Relaxed crystal structures

CoTiF8 (Cm), relaxed in r2SCAN+U:
{"group": "Im", "cell": {"a": 11.578, "b": 3.842, "c": 11.594, "beta": 90}, "sites": [["Co", "2a", 0.2243, 0, 0.9465], ["Co", "2a", 0.0484, 0, 0.2274], ["Ti", "2a", 0.941, 0, 0.7638], ["Ti", "2a", 0.7596, 0, 0.0537], ["F", "2a", 0.1267, 0, 0.0801], ["F", "2a", 0.8588, 0, 0.9148], ["F", "2a", 0.0775, 0, 0.8651], ["F", "2a", 0.9125, 0, 0.1315], ["F", "2a", 0.2947, 0, 0.8137], ["F", "2a", 0.9619, 0, 0.3502], ["F", "2a", 0.348, 0, 0.0314], ["F", "2a", 0.1811, 0, 0.2977], ["F", "2a", 0.0262, 0, 0.6393], ["F", "2a", 0.6919, 0, 0.1888], ["F", "2a", 0.8062, 0, 0.6952], ["F", "2a", 0.6358, 0, 0.9676], ["F", "2a", 0.7097, 0, 0.4495], ["F", "2a", 0.5447, 0, 0.7129], ["F", "2a", 0.4441, 0, 0.2799], ["F", "2a", 0.2758, 0, 0.5496]]}

Co2Al3F15 (P2), relaxed in r2SCAN+U:
{"group": "P2", "cell": {"a": 8.22, "b": 3.68, "c": 8.252, "beta": 90}, "sites": [["Co", "2e", 0.206, 0, 0.6008], ["Al", "1a", 0, 0.0002, 0], ["Al", "2e", 0.3948, 0.0036, 0.1914], ["F", "1a", 0, 0.5002, 0], ["F", "1b", 0, 0.9778, 0.5], ["F", "1c", 0.5, 0.0032, 0], ["F", "2e", 0.0951, 0.9987, 0.8059], ["F", "2e", 0.1994, 0.0022, 0.0941], ["F", "2e", 0.2077, 0.4986, 0.6006], ["F", "2e", 0.3013, 0.0012, 0.3876], ["F", "2e", 0.3956, 0.5036, 0.1906], ["F", "2e", 0.4103, 0.0075, 0.7075]]}

CoTiF8 (C2/m), relaxed in r2SCAN+U:
{"group": "C2/m", "cell": {"a": 9.091, "b": 3.864, "c": 15.37, "beta": 114.91}, "sites": [["Co", "4i", 0.003, 0, 0.1244], ["Ti", "4i", 0.0047, 0, 0.3745], ["F", "2a", 0, 0, 0], ["F", "2c", 0, 0, 0.5], ["F", "4i", 0.0048, 0, 0.2496], ["F", "4i", 0.5008, 0, 0.1243], ["F", "4i", 0.5034, 0, 0.3754], ["F", "4i", 0.2062, 0, 0.1733], ["F", "4i", 0.7991, 0, 0.0746], ["F", "4i", 0.2207, 0, 0.4292], ["F", "4i", 0.788, 0, 0.3177]]}

KCoF5 (P4/m), relaxed in r2SCAN+U:
{"group": "P4/m", "cell": {"a": 5.243, "c": 3.725}, "sites": [["K", "1a", 0, 0, 0], ["Co", "1d", 0.5, 0.5, 0.5], ["F", "1c", 0.5, 0.5, 0], ["F", "4k", 0.2217, 0.3124, 0.5]]}

RbCoF4 (P-62m), relaxed in r2SCAN+U:
{"group": "P-62m", "cell": {"a": 9.136, "c": 3.911}, "sites": [["Rb", "3g", 0.5783, 0, 0.5], ["Co", "3f", 0.2388, 0, 0], ["F", "3f", 0.8267, 0, 0], ["F", "3g", 0.2374, 0, 0.5], ["F", "6j", 0.4574, 0.1758, 0]]}

CsCoF4 (P-62m), relaxed in r2SCAN+U:
{"group": "P-62m", "cell": {"a": 9.486, "c": 3.945}, "sites": [["Cs", "3g", 0.5764, 0, 0.5], ["Co", "3f", 0.2302, 0, 0], ["F", "3f", 0.8346, 0, 0], ["F", "3g", 0.2293, 0, 0.5], ["F", "6j", 0.4416, 0.1698, 0]]}
